Relaxed structures from a DFT study of Te on Cu's site at the coherent twin boundary on (111) in Cu (Fm-3m)

They can include metastable forms and reference structures, such as a clean host or a free molecule. Learned potentials proposed many of the starting structures, and made any amorphous part.

A guest at one site (Cu191Te), relaxed in r2SCAN:
192
Lattice="7.5852 -4.3793 0 0 8.7586 0 0 0 33.0426" pbc="T T T"
Cu 5.057 -2.92 2.029
Cu 7.584 -2.917 2.017
Cu 3.791 -0.732 2.017
Cu 6.314 -0.726 2.026
Cu 2.528 1.46 2.005
Cu 5.058 1.463 2.017
Cu 1.261 3.649 2.017
Cu 3.795 3.649 2.017
Cu 6.328 3.653 2.026
Cu 0 5.839 2.029
Cu 2.528 5.831 2.026
Cu 1.266 8.027 2.017
Cu 6.325 -3.642 4.09
Cu 5.049 -1.46 4.09
Cu 7.568 -1.45 4.069
Cu 1.262 0.728 4.063
Cu 3.795 0.728 4.063
Cu 6.317 0.737 4.09
Cu 2.528 2.922 4.063
Cu 5.074 2.93 4.069
Cu 1.26 5.102 4.09
Cu 3.797 5.102 4.09
Cu 0.008 7.299 4.09
Cu 2.528 7.279 4.069
Cu 2.528 -0.054 6.075
Cu 1.218 2.217 6.075
Cu 3.839 2.217 6.075
Cu 6.308 -2.182 6.156
Cu 5.063 -0.004 6.152
Cu 7.572 0.008 6.156
Cu 6.334 2.197 6.156
Cu 2.528 4.387 6.152
Cu 5.07 4.387 6.156
Cu 7.579 4.376 6.152
Cu 1.264 6.554 6.156
Cu 3.793 6.554 6.156
Cu 5.057 -2.92 8.255
Cu 7.494 -2.911 8.255
Cu 3.831 -0.813 8.255
Cu 6.314 -0.726 8.255
Te 2.528 1.46 8.255
Cu 5.148 1.468 8.255
Cu 1.211 3.724 8.255
Cu 3.845 3.724 8.255
Cu 6.328 3.653 8.255
Cu 0 5.839 8.255
Cu 2.528 5.831 8.255
Cu 1.226 7.946 8.255
Cu 6.308 -2.182 10.355
Cu 2.528 -0.054 10.435
Cu 5.063 -0.004 10.359
Cu 7.572 0.008 10.355
Cu 1.218 2.217 10.435
Cu 3.839 2.217 10.435
Cu 6.334 2.197 10.355
Cu 2.528 4.387 10.359
Cu 5.07 4.387 10.355
Cu 7.579 4.376 10.359
Cu 1.264 6.554 10.355
Cu 3.793 6.554 10.355
Cu 6.325 -3.642 12.421
Cu 5.049 -1.46 12.421
Cu 7.568 -1.45 12.441
Cu 1.262 0.728 12.447
Cu 3.795 0.728 12.447
Cu 6.317 0.737 12.421
Cu 2.528 2.922 12.447
Cu 5.074 2.93 12.441
Cu 1.26 5.102 12.421
Cu 3.797 5.102 12.421
Cu 0.008 7.299 12.421
Cu 2.528 7.279 12.441
Cu 5.057 -2.92 14.481
Cu 7.584 -2.917 14.493
Cu 3.791 -0.732 14.493
Cu 6.314 -0.726 14.484
Cu 2.528 1.46 14.505
Cu 5.058 1.463 14.493
Cu 1.261 3.649 14.493
Cu 3.795 3.649 14.493
Cu 6.328 3.653 14.484
Cu 0 5.839 14.481
Cu 2.528 5.831 14.484
Cu 1.266 8.027 14.493
Cu 6.319 -2.188 16.543
Cu 0.001 0.001 16.547
Cu 5.056 0.001 16.547
Cu 7.582 0.001 16.543
Cu 6.323 2.192 16.543
Cu 2.528 4.378 16.547
Cu 5.06 4.38 16.543
Cu 1.265 6.566 16.543
Cu 3.792 6.566 16.543
Cu 2.528 -0.002 16.552
Cu 1.263 2.191 16.552
Cu 3.794 2.191 16.552
Cu 6.321 -3.648 18.602
Cu 5.056 -1.46 18.602
Cu 7.583 -1.459 18.603
Cu 1.264 0.73 18.605
Cu 3.793 0.73 18.605
Cu 6.321 0.731 18.602
Cu 2.528 2.92 18.605
Cu 5.059 2.921 18.603
Cu 1.263 5.108 18.602
Cu 3.793 5.108 18.602
Cu 0.001 7.298 18.602
Cu 2.528 7.296 18.603
Cu 5.057 -2.92 20.66
Cu 1.264 -0.73 20.66
Cu 3.792 -0.73 20.66
Cu 6.32 -0.73 20.659
Cu 0 1.46 20.66
Cu 2.528 1.46 20.659
Cu 5.057 1.46 20.66
Cu 1.264 3.65 20.66
Cu 3.793 3.65 20.66
Cu 6.321 3.65 20.659
Cu 0 5.839 20.66
Cu 2.528 5.838 20.659
Cu 3.792 -2.189 22.715
Cu 6.321 -2.189 22.715
Cu 2.528 0 22.714
Cu 5.058 0 22.715
Cu 1.264 2.19 22.714
Cu 3.793 2.19 22.714
Cu 6.321 2.19 22.715
Cu 0 4.379 22.715
Cu 2.528 4.38 22.715
Cu 5.057 4.379 22.715
Cu 7.584 4.379 22.715
Cu 1.265 6.569 22.715
Cu 6.32 -3.65 24.776
Cu 2.528 -1.459 24.776
Cu 5.057 -1.46 24.776
Cu 1.264 0.73 24.776
Cu 3.793 0.73 24.776
Cu 6.321 0.73 24.776
Cu 0 2.919 24.776
Cu 2.528 2.92 24.776
Cu 5.056 2.919 24.776
Cu 1.264 5.11 24.776
Cu 3.793 5.11 24.776
Cu -0.001 7.299 24.776
Cu 3.792 -2.189 26.837
Cu 6.321 -2.189 26.837
Cu 2.528 0 26.838
Cu 5.058 0 26.838
Cu 1.264 2.19 26.838
Cu 3.793 2.19 26.838
Cu 6.321 2.19 26.837
Cu 0 4.379 26.837
Cu 2.528 4.38 26.838
Cu 5.057 4.379 26.837
Cu 7.584 4.379 26.838
Cu 1.265 6.569 26.837
Cu 5.057 -2.92 28.892
Cu 1.264 -0.73 28.893
Cu 3.792 -0.73 28.893
Cu 6.32 -0.73 28.894
Cu 0 1.46 28.893
Cu 2.528 1.46 28.894
Cu 5.057 1.46 28.893
Cu 1.264 3.65 28.893
Cu 3.793 3.65 28.893
Cu 6.321 3.65 28.894
Cu 0 5.839 28.892
Cu 2.528 5.838 28.894
Cu 7.583 -1.459 30.95
Cu 1.264 0.73 30.948
Cu 3.793 0.73 30.948
Cu 2.528 2.92 30.948
Cu 5.059 2.921 30.95
Cu 2.528 7.296 30.95
Cu 6.321 -3.648 30.951
Cu 5.056 -1.46 30.951
Cu 6.321 0.731 30.951
Cu 1.263 5.108 30.951
Cu 3.793 5.108 30.951
Cu 0.001 7.298 30.951
Cu 6.319 -2.188 33.009
Cu 0.001 0.001 33.006
Cu 2.528 -0.002 33.001
Cu 5.056 0.001 33.006
Cu 7.582 0.001 33.009
Cu 1.263 2.191 33.001
Cu 3.794 2.191 33.001
Cu 6.323 2.192 33.009
Cu 2.528 4.378 33.006
Cu 5.06 4.38 33.009
Cu 1.265 6.566 33.009
Cu 3.792 6.566 33.009

A guest at one site (Cu191Te), relaxed in r2SCAN:
192
Lattice="7.5852 -4.3793 0 0 8.7586 0 0 0 33.0426" pbc="T T T"
Cu 5.039 -2.909 2.005
Cu 1.267 -0.731 1.998
Cu 3.789 -0.723 2.026
Cu 6.316 -0.736 2.026
Cu 0 1.463 1.998
Cu 2.547 1.47 2.005
Cu 5.065 1.459 2.026
Cu 1.269 3.643 2.026
Cu 6.318 3.648 1.998
Cu 3.796 3.657 2.026
Cu 0 5.818 2.005
Cu 2.52 5.838 2.026
Cu 6.274 -3.622 4.011
Cu 1.311 0.757 4.011
Cu 0 7.245 4.011
Cu 2.537 -1.465 4.084
Cu 5.046 -1.452 4.095
Cu 3.805 0.736 4.095
Cu 6.32 0.717 4.095
Cu 0 2.929 4.084
Cu 2.54 2.927 4.095
Cu 5.048 2.915 4.084
Cu 1.265 5.096 4.095
Cu 3.781 5.115 4.095
Cu 3.791 -2.189 6.188
Cu 6.274 -2.112 6.188
Te 0 0 6.192
Cu 2.619 0.002 6.188
Cu 5.057 0 6.187
Cu 6.278 2.111 6.188
Cu 3.794 2.191 6.188
Cu 1.311 2.267 6.188
Cu 0 4.377 6.188
Cu 2.528 4.379 6.187
Cu 4.967 4.381 6.188
Cu 1.308 6.49 6.188
Cu 5.045 -2.913 8.298
Cu 3.804 -0.733 8.285
Cu 6.318 -0.719 8.285
Cu 2.54 1.466 8.298
Cu 5.049 1.452 8.285
Cu 3.782 3.646 8.285
Cu 1.267 3.66 8.285
Cu 0 5.826 8.298
Cu 2.537 5.831 8.285
Cu 1.311 -0.757 8.367
Cu 0 1.513 8.367
Cu 6.275 3.623 8.367
Cu 3.782 -2.183 10.364
Cu 6.308 -2.186 10.372
Cu 0 0 10.381
Cu 2.538 0.009 10.372
Cu 5.057 0 10.36
Cu 1.277 2.193 10.372
Cu 3.803 2.196 10.364
Cu 6.324 2.177 10.372
Cu 0 4.367 10.364
Cu 2.528 4.379 10.36
Cu 5.047 4.388 10.372
Cu 1.261 6.556 10.372
Cu 6.32 -3.649 12.431
Cu 2.524 -1.457 12.425
Cu 5.053 -1.459 12.422
Cu 1.265 0.731 12.431
Cu 3.795 0.732 12.422
Cu 6.322 0.727 12.422
Cu 0 2.915 12.425
Cu 2.532 2.92 12.422
Cu 5.061 2.922 12.425
Cu 1.263 5.106 12.422
Cu 3.79 5.112 12.422
Cu 0 7.298 12.431
Cu 5.055 -2.919 14.482
Cu 1.264 -0.73 14.486
Cu 3.792 -0.729 14.478
Cu 6.321 -0.73 14.478
Cu 0 1.459 14.486
Cu 2.53 1.461 14.482
Cu 5.057 1.46 14.478
Cu 1.264 3.649 14.478
Cu 3.793 3.65 14.478
Cu 6.321 3.65 14.486
Cu 0 5.837 14.482
Cu 2.528 5.839 14.478
Cu 3.792 -2.189 16.538
Cu 6.32 -2.189 16.538
Cu 0 0 16.542
Cu 2.53 0 16.538
Cu 5.057 0 16.536
Cu 1.265 2.191 16.538
Cu 3.793 2.19 16.538
Cu 6.32 2.189 16.538
Cu 0 4.378 16.538
Cu 2.528 4.379 16.536
Cu 5.056 4.379 16.538
Cu 1.265 6.568 16.538
Cu 6.32 -3.649 18.594
Cu 2.529 -1.46 18.595
Cu 5.056 -1.46 18.595
Cu 1.265 0.73 18.594
Cu 3.793 0.73 18.595
Cu 6.321 0.729 18.595
Cu 0 2.92 18.595
Cu 2.529 2.92 18.595
Cu 5.056 2.919 18.595
Cu 1.264 5.108 18.595
Cu 3.792 5.11 18.595
Cu 0 7.298 18.594
Cu 5.056 -2.919 20.651
Cu 1.264 -0.73 20.65
Cu 3.793 -0.73 20.652
Cu 6.321 -0.73 20.652
Cu 0 1.459 20.65
Cu 2.529 1.46 20.651
Cu 5.057 1.46 20.652
Cu 1.264 3.65 20.652
Cu 3.792 3.649 20.652
Cu 6.321 3.65 20.65
Cu 0 5.838 20.651
Cu 2.529 5.839 20.652
Cu 3.793 -2.19 22.707
Cu 6.321 -2.19 22.707
Cu 0 0 22.707
Cu 2.528 0 22.707
Cu 5.057 0 22.708
Cu 1.264 2.19 22.707
Cu 3.792 2.19 22.707
Cu 6.321 2.19 22.707
Cu 0 4.38 22.707
Cu 2.528 4.379 22.708
Cu 5.057 4.38 22.707
Cu 1.264 6.569 22.707
Cu 6.321 -3.649 24.769
Cu 2.529 -1.46 24.768
Cu 5.057 -1.46 24.768
Cu 1.264 0.73 24.769
Cu 3.792 0.73 24.768
Cu 6.321 0.73 24.768
Cu 0 2.92 24.768
Cu 2.529 2.919 24.768
Cu 5.056 2.919 24.768
Cu 1.264 5.109 24.768
Cu 3.793 5.11 24.768
Cu 0 7.298 24.769
Cu 3.792 -2.189 26.831
Cu 6.32 -2.19 26.83
Cu 0 0 26.83
Cu 2.529 0 26.83
Cu 5.057 0 26.829
Cu 1.265 2.19 26.83
Cu 3.793 2.19 26.831
Cu 6.321 2.189 26.83
Cu 0 4.379 26.831
Cu 2.528 4.379 26.829
Cu 5.056 4.38 26.83
Cu 1.264 6.568 26.83
Cu 5.055 -2.918 28.886
Cu 1.264 -0.73 28.883
Cu 3.793 -0.729 28.886
Cu 6.32 -0.731 28.886
Cu 0 1.46 28.883
Cu 2.53 1.461 28.886
Cu 5.058 1.459 28.886
Cu 1.265 3.649 28.886
Cu 6.321 3.649 28.883
Cu 3.793 3.651 28.886
Cu 0 5.837 28.886
Cu 2.527 5.839 28.886
Cu 6.319 -3.649 30.937
Cu 2.527 -1.459 30.941
Cu 5.054 -1.459 30.945
Cu 1.266 0.731 30.937
Cu 3.795 0.732 30.945
Cu 6.322 0.727 30.945
Cu 0 2.918 30.941
Cu 2.532 2.92 30.945
Cu 5.058 2.921 30.941
Cu 1.263 5.106 30.945
Cu 3.79 5.111 30.945
Cu 0 7.297 30.937
Cu 3.785 -2.185 33.004
Cu 6.318 -2.19 32.996
Cu 0 0 32.984
Cu 2.529 0.003 32.996
Cu 5.057 0 33.006
Cu 1.267 2.189 32.996
Cu 3.8 2.194 33.004
Cu 6.323 2.187 32.996
Cu 0 4.37 33.004
Cu 2.528 4.379 33.006
Cu 5.056 4.382 32.996
Cu 1.262 6.567 32.996

A guest at one site (Cu191Te), relaxed in r2SCAN:
192
Lattice="7.5852 -4.3793 0 0 8.7586 0 0 0 33.0426" pbc="T T T"
Cu 7.538 -2.892 1.944
Cu 2.576 1.487 1.944
Cu 1.264 7.974 1.944
Cu 3.801 -0.735 2.019
Cu 6.31 -0.722 2.03
Cu 7.584 1.446 2.03
Cu 5.069 1.465 2.03
Cu 6.312 3.644 2.019
Cu 1.264 3.66 2.019
Cu 3.804 3.657 2.03
Cu 2.53 5.826 2.03
Cu 5.045 5.845 2.03
Cu 5.056 -1.459 4.124
Cu 7.539 -1.382 4.123
Te 1.264 0.73 4.122
Cu 3.883 0.731 4.123
Cu 6.321 0.73 4.124
Cu 7.541 2.841 4.123
Cu 5.058 2.92 4.124
Cu 2.574 2.998 4.123
Cu 1.264 5.108 4.124
Cu 3.793 5.109 4.124
Cu 6.23 5.11 4.123
Cu 2.573 7.22 4.123
Cu 6.311 -2.184 6.227
Cu 5.069 -0.005 6.216
Cu 7.583 0.013 6.216
Cu 3.803 2.195 6.227
Cu 6.311 2.182 6.216
Cu 2.53 4.392 6.216
Cu 5.045 4.375 6.216
Cu 1.264 6.557 6.227
Cu 3.803 6.561 6.216
Cu 2.576 -0.027 6.298
Cu 1.264 2.245 6.298
Cu 7.538 4.352 6.298
Cu 7.582 -2.918 8.313
Cu 3.809 -0.739 8.31
Cu 6.327 -0.728 8.291
Cu 2.531 1.461 8.313
Cu 5.055 1.454 8.291
Cu 7.581 1.464 8.291
Cu 6.305 3.64 8.31
Cu 1.264 3.668 8.31
Cu 3.787 3.651 8.291
Cu 2.533 5.843 8.291
Cu 5.058 5.833 8.291
Cu 1.264 8.026 8.313
Cu 6.318 -2.188 10.36
Cu 2.53 -0.001 10.369
Cu 5.058 0.001 10.362
Cu 7.583 0 10.362
Cu 1.264 2.191 10.369
Cu 3.795 2.191 10.36
Cu 6.322 2.188 10.362
Cu 2.53 4.379 10.362
Cu 5.056 4.381 10.362
Cu 7.584 4.378 10.369
Cu 1.264 6.566 10.36
Cu 3.792 6.567 10.362
Cu 6.32 -3.648 12.419
Cu 5.056 -1.459 12.417
Cu 7.584 -1.46 12.419
Cu 1.264 0.73 12.421
Cu 3.793 0.731 12.419
Cu 6.321 0.73 12.417
Cu 2.53 2.919 12.419
Cu 5.058 2.92 12.417
Cu 1.264 5.108 12.417
Cu 3.793 5.109 12.417
Cu 0.001 7.298 12.419
Cu 2.528 7.298 12.419
Cu 5.056 -2.919 14.475
Cu 1.264 -0.73 14.476
Cu 3.793 -0.73 14.475
Cu 6.32 -0.729 14.475
Cu 0 1.46 14.476
Cu 2.529 1.46 14.476
Cu 5.057 1.46 14.475
Cu 1.264 3.65 14.475
Cu 3.793 3.65 14.475
Cu 6.321 3.649 14.475
Cu 0 5.838 14.475
Cu 2.528 5.838 14.475
Cu 3.793 -2.19 16.532
Cu 6.321 -2.19 16.531
Cu 0 0 16.531
Cu 2.529 0 16.531
Cu 5.057 0 16.532
Cu 1.264 2.19 16.531
Cu 3.793 2.19 16.531
Cu 6.32 2.19 16.532
Cu 0 4.38 16.532
Cu 2.528 4.38 16.532
Cu 5.056 4.379 16.532
Cu 1.264 6.569 16.531
Cu 6.321 -3.649 18.587
Cu 2.528 -1.46 18.587
Cu 5.057 -1.46 18.588
Cu 1.264 0.73 18.588
Cu 3.793 0.73 18.587
Cu 6.321 0.73 18.588
Cu 0 2.92 18.587
Cu 2.529 2.92 18.587
Cu 5.056 2.919 18.588
Cu 1.264 5.11 18.588
Cu 3.793 5.109 18.588
Cu 0 7.298 18.587
Cu 5.057 -2.919 20.644
Cu 1.264 -0.73 20.644
Cu 3.793 -0.73 20.643
Cu 6.321 -0.73 20.644
Cu 0 1.46 20.644
Cu 2.529 1.46 20.644
Cu 5.057 1.46 20.644
Cu 1.264 3.65 20.643
Cu 3.793 3.649 20.644
Cu 6.32 3.649 20.643
Cu 0 5.839 20.644
Cu 2.528 5.839 20.644
Cu 3.793 -2.189 22.699
Cu 6.32 -2.189 22.7
Cu 0 0 22.7
Cu 2.528 0 22.7
Cu 5.057 0 22.699
Cu 1.264 2.19 22.7
Cu 3.794 2.19 22.7
Cu 6.321 2.19 22.699
Cu 0 4.379 22.699
Cu 2.528 4.379 22.699
Cu 5.057 4.379 22.699
Cu 1.264 6.568 22.7
Cu 6.321 -3.649 24.76
Cu 5.056 -1.459 24.762
Cu 7.584 -1.46 24.76
Cu 1.264 0.73 24.761
Cu 3.793 0.731 24.76
Cu 6.321 0.73 24.76
Cu 2.529 2.92 24.76
Cu 5.058 2.92 24.762
Cu 1.264 5.108 24.762
Cu 3.793 5.109 24.76
Cu 0 7.298 24.76
Cu 2.528 7.298 24.76
Cu 6.319 -2.188 26.822
Cu 0 0 26.819
Cu 2.529 0 26.819
Cu 5.057 0.001 26.823
Cu 7.584 -0.001 26.823
Cu 1.264 2.19 26.819
Cu 3.795 2.191 26.822
Cu 6.322 2.189 26.823
Cu 2.529 4.379 26.823
Cu 5.057 4.381 26.823
Cu 1.264 6.567 26.822
Cu 3.791 6.568 26.823
Cu 5.054 -2.917 28.881
Cu 7.584 -2.919 28.872
Cu 3.791 -0.729 28.876
Cu 6.318 -0.729 28.881
Cu 2.53 1.461 28.872
Cu 5.059 1.462 28.881
Cu 1.264 3.647 28.876
Cu 3.796 3.65 28.881
Cu 6.323 3.65 28.876
Cu 0.001 5.836 28.881
Cu 2.527 5.836 28.881
Cu 1.264 8.027 28.872
Cu 6.32 -3.646 30.931
Cu 5.049 -1.455 30.94
Cu 7.582 -1.46 30.931
Cu 1.264 0.73 30.918
Cu 3.794 0.733 30.931
Cu 6.321 0.73 30.941
Cu 2.532 2.919 30.931
Cu 5.065 2.924 30.94
Cu 1.264 5.1 30.94
Cu 3.793 5.109 30.941
Cu 0.002 7.296 30.931
Cu 2.526 7.296 30.931
Cu 6.303 -2.179 32.982
Cu 2.531 -0.001 32.975
Cu 5.053 0.008 33.003
Cu 7.58 -0.007 33.003
Cu 1.264 2.193 32.975
Cu 3.811 2.2 32.982
Cu 6.329 2.189 33.003
Cu 2.533 4.373 33.003
Cu 5.06 4.387 33.003
Cu 7.583 4.378 32.975
Cu 1.264 6.548 32.982
Cu 3.784 6.568 33.003

A guest at one site (Cu191Te), relaxed in r2SCAN:
192
Lattice="7.5852 -4.3793 0 0 8.7586 0 0 0 33.0426" pbc="T T T"
Cu 5.057 -2.92 2.059
Cu 7.495 -2.92 2.059
Cu 3.838 -0.808 2.059
Cu 6.321 -0.73 2.059
Te 2.528 1.46 2.058
Cu 5.147 1.46 2.059
Cu 6.321 3.649 2.059
Cu 1.219 3.728 2.059
Cu 3.838 3.728 2.059
Cu 0 5.839 2.059
Cu 2.528 5.839 2.059
Cu 1.219 7.95 2.059
Cu 5.067 -1.467 4.152
Cu 7.576 -1.454 4.163
Cu 1.217 0.703 4.237
Cu 3.839 0.703 4.237
Cu 6.333 0.724 4.152
Cu 5.066 2.925 4.163
Cu 7.574 2.912 4.152
Cu 2.528 2.974 4.237
Cu 1.263 5.122 4.152
Cu 3.794 5.122 4.152
Cu 6.309 5.104 4.152
Cu 2.528 7.288 4.163
Cu 3.797 -2.184 6.221
Cu 6.324 -2.197 6.221
Cu 2.528 -0.003 6.247
Cu 5.075 -0.01 6.241
Cu 1.262 2.191 6.247
Cu 3.795 2.191 6.247
Cu 6.318 2.182 6.221
Cu 0.008 4.38 6.221
Cu 2.528 4.4 6.241
Cu 5.049 4.38 6.221
Cu 7.567 4.369 6.241
Cu 1.259 6.575 6.221
Cu 5.057 -2.92 8.288
Cu 7.584 -2.922 8.297
Cu 3.795 -0.729 8.297
Cu 6.327 -0.734 8.289
Cu 2.528 1.46 8.309
Cu 5.058 1.457 8.297
Cu 6.315 3.646 8.289
Cu 1.266 3.651 8.297
Cu 3.791 3.651 8.297
Cu 0 5.839 8.288
Cu 2.528 5.846 8.289
Cu 1.262 8.029 8.297
Cu 6.32 -2.189 10.353
Cu 2.528 -0.002 10.36
Cu 5.058 -0.001 10.355
Cu 7.584 0.001 10.353
Cu 1.263 2.191 10.36
Cu 3.794 2.191 10.36
Cu 6.322 2.19 10.353
Cu 2.528 4.381 10.355
Cu 5.058 4.38 10.353
Cu 7.584 4.378 10.355
Cu 1.264 6.567 10.353
Cu 3.793 6.567 10.353
Cu 6.321 -3.649 12.411
Cu 5.056 -1.46 12.411
Cu 7.584 -1.459 12.411
Cu 1.264 0.73 12.411
Cu 3.793 0.73 12.411
Cu 6.321 0.731 12.411
Cu 2.528 2.92 12.411
Cu 5.058 2.92 12.411
Cu 1.264 5.109 12.411
Cu 3.793 5.109 12.411
Cu 0.001 7.298 12.411
Cu 2.528 7.297 12.411
Cu 5.057 -2.92 14.469
Cu 1.264 -0.73 14.467
Cu 3.793 -0.73 14.467
Cu 6.321 -0.73 14.467
Cu 0 1.46 14.467
Cu 2.528 1.46 14.466
Cu 5.057 1.46 14.467
Cu 1.264 3.649 14.467
Cu 3.793 3.649 14.467
Cu 6.321 3.65 14.467
Cu 0 5.839 14.469
Cu 2.528 5.839 14.467
Cu 3.792 -2.19 16.524
Cu 6.321 -2.189 16.524
Cu -0.001 0 16.523
Cu 2.528 0 16.523
Cu 5.057 0 16.523
Cu 1.264 2.19 16.523
Cu 3.792 2.19 16.523
Cu 6.321 2.19 16.524
Cu 0 4.379 16.524
Cu 2.528 4.38 16.523
Cu 5.057 4.379 16.524
Cu 1.265 6.569 16.524
Cu 6.321 -3.65 18.58
Cu 2.528 -1.46 18.58
Cu 5.057 -1.46 18.58
Cu 1.264 0.73 18.58
Cu 3.793 0.73 18.58
Cu 6.321 0.729 18.58
Cu 0 2.92 18.58
Cu 2.528 2.92 18.58
Cu 5.057 2.92 18.58
Cu 1.265 5.11 18.58
Cu 3.792 5.11 18.58
Cu -0.001 7.299 18.58
Cu 5.057 -2.92 20.635
Cu 1.264 -0.73 20.636
Cu 3.793 -0.73 20.636
Cu 6.321 -0.73 20.636
Cu -0.001 1.46 20.636
Cu 2.528 1.46 20.637
Cu 5.057 1.46 20.636
Cu 1.264 3.65 20.636
Cu 3.793 3.65 20.636
Cu 6.321 3.649 20.636
Cu 0 5.839 20.635
Cu 2.528 5.839 20.636
Cu 6.32 -2.189 22.691
Cu 0 0 22.692
Cu 2.528 -0.001 22.692
Cu 5.057 0 22.692
Cu 7.584 0 22.691
Cu 1.263 2.19 22.692
Cu 3.793 2.19 22.692
Cu 6.322 2.19 22.691
Cu 2.528 4.38 22.692
Cu 5.058 4.38 22.691
Cu 1.264 6.568 22.691
Cu 3.792 6.568 22.691
Cu 6.321 -3.648 24.754
Cu 5.055 -1.46 24.754
Cu 7.583 -1.458 24.753
Cu 1.264 0.73 24.751
Cu 3.793 0.73 24.751
Cu 6.321 0.732 24.754
Cu 2.528 2.919 24.751
Cu 5.059 2.921 24.753
Cu 1.263 5.108 24.754
Cu 3.794 5.108 24.754
Cu 0.002 7.298 24.754
Cu 2.528 7.296 24.753
Cu 6.319 -2.187 26.817
Cu 0.002 0.001 26.813
Cu 2.528 -0.002 26.809
Cu 5.055 0.001 26.813
Cu 7.582 0.001 26.817
Cu 1.263 2.191 26.809
Cu 3.794 2.191 26.809
Cu 6.323 2.192 26.817
Cu 2.528 4.377 26.813
Cu 5.06 4.38 26.817
Cu 1.265 6.566 26.817
Cu 3.792 6.566 26.817
Cu 5.057 -2.92 28.877
Cu 7.584 -2.917 28.866
Cu 3.791 -0.732 28.866
Cu 6.313 -0.725 28.875
Cu 2.528 1.46 28.854
Cu 5.058 1.463 28.866
Cu 1.261 3.649 28.866
Cu 3.796 3.649 28.866
Cu 6.329 3.654 28.875
Cu 0 5.839 28.877
Cu 2.528 5.83 28.875
Cu 1.266 8.026 28.866
Cu 6.324 -3.642 30.939
Cu 5.049 -1.461 30.939
Cu 7.567 -1.449 30.918
Cu 1.262 0.728 30.911
Cu 3.795 0.728 30.911
Cu 6.318 0.737 30.939
Cu 2.528 2.923 30.911
Cu 5.075 2.93 30.918
Cu 1.259 5.103 30.939
Cu 3.797 5.103 30.939
Cu 0.008 7.298 30.939
Cu 2.528 7.278 30.918
Cu 2.528 -0.054 32.923
Cu 1.217 2.217 32.923
Cu 3.84 2.217 32.923
Cu 6.309 -2.184 33.008
Cu 5.066 -0.005 32.997
Cu 7.574 0.008 33.008
Cu 6.333 2.195 33.008
Cu 2.528 4.39 32.997
Cu 5.068 4.387 33.008
Cu 7.576 4.374 32.997
Cu 1.263 6.556 33.008
Cu 3.794 6.556 33.008
